Relaxed surfaces of Er2Pt9Ga3 (C2/c)

Miller indices refer to the conventional cell with roughly a = 13.3 Å, b = 7.7 Å, c = 10.1 Å, beta = 116.0°. A slab's termination, or an adsorbate's site, needn't be the most stable one. Unless it was free, the lattice is the bulk crystal's, which may come from another functional.

A (001) slab (8 Er, 12 Ga and 36 Pt atoms), relaxed in r2SCAN with the first 31 atoms held:
56
Lattice="7.6694 0 0 -3.8249 6.6476 0 0 0 33.4525" pbc="T T F"
Pt 1.292 0.015 12.18
Pt 5.143 2.187 12.173
Pt 1.297 4.454 12.192
Pt 3.409 5.227 13.731
Pt 4.758 0.012 13.779
Pt -0.422 1.46 13.755
Er 2.599 2.188 13.757
Er -1.297 4.442 13.753
Pt 5.141 2.225 15.33
Pt 1.316 4.443 15.318
Pt -2.567 6.646 15.338
Ga 0.167 2.295 16.024
Ga 3.859 4.421 16.025
Ga -0.119 6.548 16.027
Pt 2.615 2.197 16.713
Pt -1.267 4.4 16.732
Pt 2.578 6.618 16.72
Er 1.275 0.007 18.293
Pt 4.295 0.735 18.295
Pt -0.884 2.184 18.271
Pt 4.309 3.616 18.32
Er 1.346 4.401 18.298
Pt 6.4 0.008 19.878
Pt 2.582 2.18 19.87
Pt -1.248 4.389 19.858
Ga 0.039 2.195 20.565
Ga 3.881 4.583 20.567
Ga 0.041 6.456 20.564
Pt 1.326 0.001 21.272
Pt 5.165 2.211 21.26
Pt 1.347 4.383 21.253
Pt -1.069 4.043 8.174
Pt 0.434 1.622 9.138
Pt 2.826 0.029 9.216
Pt 4.299 5.269 9.249
Er 5.06 2.094 9.275
Er 1.381 4.501 9.303
Pt 6.38 0.056 10.691
Pt 2.559 2.226 10.74
Pt -1.277 4.468 10.838
Ga 3.851 0.005 11.465
Ga 0.035 2.356 11.479
Ga 3.839 4.288 11.47
Er 6.407 0.026 22.832
Pt 3.443 0.768 22.841
Pt 3.448 3.639 22.847
Er -1.238 4.37 22.832
Pt 0.966 2.202 22.869
Pt 1.406 0.107 24.513
Pt 4.995 2.201 24.545
Pt 1.412 4.291 24.52
Ga -0.112 2.197 25.145
Ga 3.97 4.575 25.137
Ga 0.137 6.474 25.134
Pt -1.226 4.406 25.549
Pt 2.611 6.641 25.55

A (001) slab (8 Er, 12 Ga and 36 Pt atoms), relaxed in r2SCAN with the first 28 atoms held:
56
Lattice="7.6694 0 0 -3.8249 6.6476 0 0 0 31.9017" pbc="T T F"
Pt 0.436 1.421 12.229
Er 5.142 2.206 12.207
Er 1.246 4.459 12.202
Pt 4.266 5.187 12.204
Pt -0.913 6.636 12.18
Pt 2.548 2.194 13.767
Pt -1.298 4.46 13.787
Pt 2.553 6.632 13.779
Ga 3.835 0 14.474
Ga 0.008 2.387 14.476
Ga 3.837 4.26 14.473
Pt 1.292 0.015 15.169
Pt 5.143 2.187 15.162
Pt 1.297 4.454 15.181
Pt -0.422 1.46 16.744
Er 2.599 2.188 16.747
Er -1.297 4.442 16.742
Pt 3.409 5.227 16.72
Pt 4.758 0.012 16.769
Pt 5.141 2.225 18.32
Pt 1.316 4.443 18.308
Pt -2.567 6.646 18.327
Ga 0.167 2.295 19.013
Ga 3.859 4.421 19.015
Ga -0.119 6.548 19.016
Pt 2.615 2.197 19.702
Pt -1.267 4.4 19.722
Pt 2.578 6.618 19.71
Er 6.394 0.015 7.75
Er 2.518 2.209 7.749
Pt -0.496 3.056 7.703
Pt 4.742 4.404 7.744
Pt -0.45 5.834 7.744
Pt 1.202 0.102 9.034
Pt 5.08 2.157 9.152
Pt 1.327 4.418 9.15
Ga -0.017 2.229 9.94
Ga 3.96 0.049 9.952
Ga 3.713 4.326 9.96
Pt 2.523 2.184 10.612
Pt -1.3 4.436 10.564
Pt 2.594 6.64 10.602
Pt 4.287 0.715 21.292
Pt -0.84 2.186 21.284
Pt 4.295 3.649 21.32
Er 1.325 4.423 21.261
Er -2.557 6.631 21.26
Pt 2.521 2.182 22.828
Pt -1.214 4.455 22.822
Pt 2.614 6.571 22.818
Pt 5.143 2.184 23.614
Ga 0.071 2.194 23.718
Ga 3.846 4.437 23.733
Ga 0.003 6.583 23.72
Pt 1.311 4.408 24.015
Pt -2.532 6.618 24.016
